Relaxed structures: P63/mmc Mg(0001) on I-42d ZnGeP2(101)

8 cells of Mg(0001) on 2 of ZnGeP2(101), with [1-100] along [010]; the film is strained by −0.2% and −4.6% in the plane and +1.1% along its normal. The learned potential PET-MAD placed the film on the substrate, for up to three pairs of terminations. DFT then relaxed up to 6 Å on each side of the interface, with the rest of the substrate held and the rest of the film rigid, and the same atoms of each slab alone.

The interface (20 Ge, 40 Mg, 40 P and 20 Zn atoms), relaxed in r2SCAN+rVV10:
120
Lattice="5.4322 0 0 0 11.9834 0 0 0 50.4" pbc="T T F"
P 2.007 6.754 7.222
Zn 2.531 9.034 7.949
P 1.406 11.154 7.998
Zn 4.591 2.889 8.108
P 3.673 5.382 8.139
Ge 2.895 1.027 8.637
Ge 0.174 6.795 8.799
P 1.255 2.698 9.349
P 4.349 8.726 9.343
Ge 0.152 10.628 9.919
Ge 2.549 4.549 10.058
P 4.056 0.311 10.579
P 1.301 6.333 10.755
Zn 2.799 8.162 11.149
Zn 5.399 2.097 11.23
P 4.012 3.922 11.79
P 1.373 9.944 11.81
Zn 2.731 11.73 12.42
Zn 5.36 5.715 12.488
P 1.358 1.569 13.051
P 4.074 7.561 13.051
Ge 2.716 3.365 13.636
Ge 0 9.356 13.636
P 1.381 5.17 14.241
P 4.097 11.162 14.241
Ge 0 0.984 14.846
Ge 2.716 6.976 14.846
P 4.074 2.78 15.431
P 1.358 8.772 15.431
Zn 0 4.596 16.057
Zn 2.716 10.588 16.057
P 1.335 0.41 16.662
P 4.051 6.402 16.662
Zn 2.716 2.216 17.267
Zn 0 8.207 17.267
P 1.358 4.032 17.893
P 4.074 10.024 17.893
Ge 2.716 5.827 18.478
Ge 0 11.819 18.478
P 4.097 1.641 19.083
P 1.381 7.633 19.083
Ge 0 3.447 19.689
Ge 2.716 9.439 19.689
P 4.074 5.242 20.273
P 1.358 11.234 20.273
Zn 2.716 1.067 20.899
Zn 0 7.058 20.899
P 1.335 2.873 21.504
P 4.051 8.864 21.504
Zn 2.716 4.678 22.11
Zn 0 10.67 22.11
P 4.074 0.503 22.735
P 1.358 6.494 22.735
Ge 0 2.298 23.32
Ge 2.716 8.29 23.32
P 4.097 4.104 23.925
P 1.381 10.095 23.925
Ge 0 5.909 24.531
Ge 2.716 11.901 24.531
P 1.358 1.713 25.115
P 4.074 7.705 25.115
Zn 2.721 3.533 25.726
Zn 5.421 9.518 25.714
P 1.362 5.332 26.348
P 4.051 11.32 26.33
Zn 5.4 1.143 26.93
Zn 2.733 7.154 26.979
P 1.31 8.938 27.541
P 4.081 2.979 27.562
Ge 2.698 10.69 28.102
Ge 0.05 4.759 28.192
P 1.335 0.504 28.739
P 4.215 6.61 28.777
Ge 2.654 2.367 29.297
Ge 0.247 8.327 29.56
P 3.938 9.988 29.973
P 1.368 4.176 30.086
Zn 5.409 11.816 30.543
Zn 3.082 5.782 30.61
P 3.885 1.667 31.131
Mg 2.347 8.372 31.495
Mg 2.542 11.483 31.899
Mg 5.035 3.844 32.093
Mg 5.411 9.866 32.649
Mg 4.798 6.868 32.731
Mg 2.302 2.496 32.959
Mg 2.111 5.55 33.025
Mg 5.226 0.809 33.134
Mg 3.084 9.819 34.586
Mg 0.468 8.33 35.298
Mg 3.163 0.809 35.439
Mg 3.223 3.904 35.435
Mg 0.422 5.375 35.431
Mg 0.473 2.403 35.453
Mg 3.181 6.929 35.545
Mg 0.461 11.277 35.553
Mg 4.914 0.86 38.037
Mg 2.198 2.358 38.037
Mg 4.914 3.856 38.037
Mg 2.198 5.354 38.037
Mg 4.914 6.852 38.037
Mg 2.198 8.35 38.037
Mg 4.914 9.848 38.037
Mg 2.198 11.345 38.037
Mg 3.162 0.855 40.657
Mg 0.446 2.353 40.657
Mg 3.162 3.851 40.657
Mg 0.446 5.349 40.657
Mg 3.162 6.847 40.657
Mg 0.446 8.345 40.657
Mg 3.162 9.843 40.657
Mg 0.446 11.341 40.657
Mg 4.913 0.862 43.301
Mg 2.197 2.36 43.301
Mg 4.913 3.857 43.301
Mg 2.197 5.355 43.301
Mg 4.913 6.853 43.301
Mg 2.197 8.351 43.301
Mg 4.913 9.849 43.301
Mg 2.197 11.347 43.301

The slab of I-42d ZnGeP2(101) alone (20 Ge, 40 P and 20 Zn atoms), relaxed in r2SCAN+rVV10:
80
Lattice="5.4322 0 0 0 11.9834 0 0 0 38.4" pbc="T T F"
P 2.007 6.754 7.343
Zn 2.531 9.034 8.07
P 1.406 11.154 8.119
Zn 4.591 2.889 8.229
P 3.673 5.382 8.26
Ge 2.895 1.027 8.758
Ge 0.174 6.795 8.921
P 1.255 2.698 9.47
P 4.349 8.726 9.464
Ge 0.152 10.628 10.04
Ge 2.549 4.549 10.179
P 4.056 0.311 10.701
P 1.301 6.333 10.876
Zn 2.799 8.162 11.271
Zn 5.399 2.097 11.351
P 4.012 3.922 11.911
P 1.373 9.944 11.932
Zn 2.731 11.73 12.541
Zn 5.36 5.715 12.609
P 1.358 1.569 13.172
P 4.074 7.561 13.172
Ge 2.716 3.365 13.757
Ge 0 9.356 13.757
P 1.381 5.17 14.362
P 4.097 11.162 14.362
Ge 0 0.984 14.968
Ge 2.716 6.976 14.968
P 4.074 2.78 15.553
P 1.358 8.772 15.553
Zn 0 4.596 16.178
Zn 2.716 10.588 16.178
P 1.335 0.41 16.784
P 4.051 6.402 16.784
Zn 2.716 2.216 17.389
Zn 0 8.207 17.389
P 1.358 4.032 18.014
P 4.074 10.024 18.014
Ge 2.716 5.827 18.599
Ge 0 11.819 18.599
P 4.097 1.641 19.204
P 1.381 7.633 19.204
Ge 0 3.447 19.81
Ge 2.716 9.439 19.81
P 4.074 5.242 20.395
P 1.358 11.234 20.395
Zn 2.716 1.067 21.02
Zn 0 7.058 21.02
P 1.335 2.873 21.625
P 4.051 8.864 21.625
Zn 2.716 4.678 22.231
Zn 0 10.67 22.231
P 4.074 0.503 22.856
P 1.358 6.494 22.856
Ge 0 2.298 23.441
Ge 2.716 8.29 23.441
P 4.097 4.104 24.047
P 1.381 10.095 24.047
Ge 0 5.909 24.652
Ge 2.716 11.901 24.652
P 1.358 1.713 25.237
P 4.074 7.705 25.237
Zn 2.632 3.574 25.79
Zn 0.014 9.528 25.862
P 1.292 5.367 26.513
P 4.088 11.317 26.486
Zn 0.087 1.117 27.131
Zn 2.698 7.189 27.059
P 4.011 2.941 27.527
P 1.342 8.977 27.708
Ge 5.25 4.725 28.222
Ge 2.87 10.63 28.373
P 1.637 0.55 28.943
P 3.966 6.574 28.953
Ge 2.899 2.466 29.481
Ge 0.167 8.248 29.637
P 0.958 3.871 30.135
Zn 1.873 6.398 30.178
Zn 5.241 0.23 30.303
P 4.132 10.097 30.299
P 4.738 2.5 31.051

The strained slab of P63/mmc Mg(0001) alone (40 Mg atoms), relaxed in r2SCAN+rVV10:
40
Lattice="5.4322 0 0 0 11.9834 0 0 0 24" pbc="T T F"
Mg 4.962 0.852 6.746
Mg 2.246 2.347 6.749
Mg 4.961 3.846 6.745
Mg 2.245 5.345 6.739
Mg 4.962 6.843 6.745
Mg 4.96 9.838 6.747
Mg 2.246 11.337 6.741
Mg 2.246 8.341 6.75
Mg 3.223 0.843 9.384
Mg 0.505 2.342 9.387
Mg 3.222 3.839 9.383
Mg 0.508 5.338 9.386
Mg 3.225 6.835 9.384
Mg 0.508 8.332 9.385
Mg 3.224 9.829 9.39
Mg 0.507 11.328 9.386
Mg 4.963 0.844 11.997
Mg 2.247 2.342 11.997
Mg 4.963 3.84 11.997
Mg 2.247 5.338 11.997
Mg 4.963 6.836 11.997
Mg 2.247 8.334 11.997
Mg 4.963 9.832 11.997
Mg 2.247 11.329 11.997
Mg 3.211 0.839 14.618
Mg 0.495 2.337 14.618
Mg 3.211 3.835 14.618
Mg 0.495 5.333 14.618
Mg 3.211 6.831 14.618
Mg 0.495 8.329 14.618
Mg 3.211 9.826 14.618
Mg 0.495 11.324 14.618
Mg 4.963 0.846 17.261
Mg 2.246 2.344 17.261
Mg 4.963 3.841 17.261
Mg 2.246 5.339 17.261
Mg 4.963 6.837 17.261
Mg 2.246 8.335 17.261
Mg 4.963 9.833 17.261
Mg 2.246 11.331 17.261

The interface (20 Ge, 40 Mg, 40 P and 20 Zn atoms), relaxed in r2SCAN+rVV10:
120
Lattice="5.4322 0 0 0 11.9834 0 0 0 50.4" pbc="T T F"
P 1.011 7.605 6.895
Zn 2.644 6.194 7.343
Zn 2.305 9.184 8.053
P 1.198 11.241 8.225
P 4.215 4.929 8.297
Ge 0.012 6.86 8.865
Ge 2.424 0.824 9.345
P 1.332 2.78 9.3
P 4.071 8.677 9.502
Ge 2.743 4.485 10.086
Ge 5.394 10.492 10.074
P 1.361 6.287 10.701
P 4.113 0.335 10.768
Zn 0.044 2.201 11.266
Zn 2.695 8.111 11.326
P 4.055 3.945 11.931
P 1.313 9.929 11.913
Zn 0.005 5.746 12.518
Zn 2.692 11.718 12.565
P 1.358 1.569 13.153
P 4.074 7.561 13.153
Ge 2.716 3.365 13.738
Ge 0 9.356 13.738
P 1.381 5.17 14.343
P 4.097 11.162 14.343
Ge 0 0.984 14.948
Ge 2.716 6.976 14.948
P 4.074 2.78 15.533
P 1.358 8.772 15.533
Zn 0 4.596 16.159
Zn 2.716 10.588 16.159
P 1.335 0.41 16.764
P 4.051 6.402 16.764
Zn 2.716 2.216 17.37
Zn 0 8.207 17.37
P 1.358 4.032 17.995
P 4.074 10.024 17.995
Ge 2.716 5.827 18.58
Ge 0 11.819 18.58
P 4.097 1.641 19.185
P 1.381 7.633 19.185
Ge 0 3.447 19.791
Ge 2.716 9.439 19.791
P 4.074 5.242 20.375
P 1.358 11.234 20.375
Zn 2.716 1.067 21.001
Zn 0 7.058 21.001
P 1.335 2.873 21.606
P 4.051 8.864 21.606
Zn 2.716 4.678 22.212
Zn 0 10.67 22.212
P 4.074 0.503 22.837
P 1.358 6.494 22.837
Ge 0 2.298 23.422
Ge 2.716 8.29 23.422
P 4.097 4.104 24.027
P 1.381 10.095 24.027
Ge 0 5.909 24.633
Ge 2.716 11.901 24.633
P 1.358 1.713 25.217
P 4.074 7.705 25.217
Zn 2.704 3.535 25.825
Zn 5.418 9.525 25.819
P 1.348 5.352 26.434
P 4.04 11.321 26.444
Zn 5.415 1.128 27.043
Zn 2.736 7.16 27.101
P 4.071 2.958 27.643
P 1.312 8.947 27.643
Ge 5.409 4.797 28.222
Ge 2.701 10.697 28.238
P 1.309 0.482 28.882
P 4.129 6.601 28.96
Ge 2.653 2.32 29.379
Ge 0.164 8.338 29.607
P 1.396 4.206 29.989
P 3.986 10.04 30.089
Zn 5.425 11.832 30.752
Mg 3.18 5.723 31.191
P 3.856 1.64 31.264
Zn 5.148 3.577 31.409
Mg 2.176 8.753 31.435
Mg 4.831 7.831 32.843
Mg 3.245 11.681 32.852
Mg 0.518 1.587 33.16
Mg 3.199 3.31 33.225
Mg 0.594 5.031 33.319
Mg 0.571 10.556 33.31
Mg 2.138 7.663 34.45
Mg 4.95 0.17 35.723
Mg 2.272 1.645 35.723
Mg 4.996 3.212 35.746
Mg 4.935 9.142 35.733
Mg 2.258 4.785 35.817
Mg 4.924 6.257 35.781
Mg 2.269 10.584 35.763
Mg 3.237 0.198 38.343
Mg 0.521 1.695 38.343
Mg 3.237 3.193 38.343
Mg 0.521 4.691 38.343
Mg 3.237 6.189 38.343
Mg 0.521 7.687 38.343
Mg 3.237 9.185 38.343
Mg 0.521 10.683 38.343
Mg 4.99 0.193 40.963
Mg 2.274 1.69 40.963
Mg 4.99 3.188 40.963
Mg 2.274 4.686 40.963
Mg 4.99 6.184 40.963
Mg 2.274 7.682 40.963
Mg 4.99 9.18 40.963
Mg 2.274 10.678 40.963
Mg 3.239 0.199 43.607
Mg 0.522 1.697 43.607
Mg 3.239 3.195 43.607
Mg 0.522 4.693 43.607
Mg 3.239 6.191 43.607
Mg 0.522 7.689 43.607
Mg 3.239 9.187 43.607
Mg 0.522 10.685 43.607

The slab of I-42d ZnGeP2(101) alone (20 Ge, 40 P and 20 Zn atoms), relaxed in r2SCAN+rVV10:
80
Lattice="5.4322 0 0 0 11.9834 0 0 0 38.4" pbc="T T F"
P 1.011 7.605 6.913
Zn 2.644 6.194 7.36
Zn 2.305 9.184 8.07
P 1.198 11.241 8.243
P 4.215 4.929 8.315
Ge 0.012 6.86 8.882
P 1.332 2.78 9.318
Ge 2.424 0.824 9.363
P 4.071 8.677 9.519
Ge 2.743 4.485 10.104
Ge 5.394 10.492 10.091
P 1.361 6.287 10.719
P 4.113 0.335 10.786
Zn 0.044 2.201 11.283
Zn 2.695 8.111 11.343
P 4.055 3.945 11.949
P 1.313 9.929 11.93
Zn 0.005 5.746 12.536
Zn 2.692 11.718 12.583
P 1.358 1.569 13.171
P 4.074 7.561 13.171
Ge 2.716 3.365 13.755
Ge 0 9.356 13.755
P 1.381 5.17 14.361
P 4.097 11.162 14.361
Ge 0 0.984 14.966
Ge 2.716 6.976 14.966
P 4.074 2.78 15.551
P 1.358 8.772 15.551
Zn 0 4.596 16.177
Zn 2.716 10.588 16.177
P 1.335 0.41 16.782
P 4.051 6.402 16.782
Zn 2.716 2.216 17.387
Zn 0 8.207 17.387
P 1.358 4.032 18.013
P 4.074 10.024 18.013
Ge 2.716 5.827 18.598
Ge 0 11.819 18.598
P 4.097 1.641 19.203
P 1.381 7.633 19.203
Ge 0 3.447 19.808
Ge 2.716 9.439 19.808
P 4.074 5.242 20.393
P 1.358 11.234 20.393
Zn 2.716 1.067 21.019
Zn 0 7.058 21.019
P 1.335 2.873 21.624
P 4.051 8.864 21.624
Zn 2.716 4.678 22.229
Zn 0 10.67 22.229
P 4.074 0.503 22.855
P 1.358 6.494 22.855
Ge 0 2.298 23.44
Ge 2.716 8.29 23.44
P 4.097 4.104 24.045
P 1.381 10.095 24.045
Ge 0 5.909 24.65
Ge 2.716 11.901 24.65
P 1.358 1.713 25.235
P 4.074 7.705 25.235
Zn 5.404 9.539 25.825
Zn 2.721 3.527 25.863
P 1.343 5.329 26.463
P 4.032 11.333 26.48
Zn 5.415 1.17 27.058
Zn 2.765 7.081 27.122
P 1.407 8.942 27.629
P 4.072 2.982 27.689
Ge 0.021 4.781 28.297
Ge 2.672 10.782 28.304
P 1.351 0.605 28.888
Ge 5.114 8.466 29.006
P 4.052 6.495 29.088
Ge 2.723 2.412 29.526
P 1.49 4.336 30.082
P 3.906 10.037 30.142
Zn 5.014 0.11 30.315
Zn 5.349 3.088 31.072
P 3.714 1.665 31.495
